Relaxed crystal structures

CrRhAs (P-62m), relaxed in PBE:
{"group": "P-62m", "cell": {"a": 6.426, "c": 3.757}, "sites": [["Cr", "3g", 0.5921, 0, 0.5], ["Rh", "3f", 0.2591, 0, 0], ["As", "2c", "1/3", "2/3", 0], ["As", "1b", 0, 0, 0.5]]}

Cr3Ru5As4 (Pm), relaxed in PBE:
{"group": "Pm", "cell": {"a": 6.121, "b": 3.96, "c": 7.23, "beta": 89.61}, "sites": [["Ru", "1a", 0.024, 0, 0.681], ["Cr", "1a", 0.5475, 0, 0.8142], ["Cr", "1b", 0.9769, 0.5, 0.3131], ["Cr", "1b", 0.4763, 0.5, 0.1913], ["Ru", "1a", 0.1605, 0, 0.062], ["Ru", "1a", 0.6529, 0, 0.4341], ["Ru", "1b", 0.8572, 0.5, 0.9411], ["Ru", "1b", 0.3612, 0.5, 0.569], ["As", "1a", 0.7654, 0, 0.1186], ["As", "1a", 0.2557, 0, 0.3885], ["As", "1b", 0.2518, 0.5, 0.8843], ["As", "1b", 0.7589, 0.5, 0.6162]]}
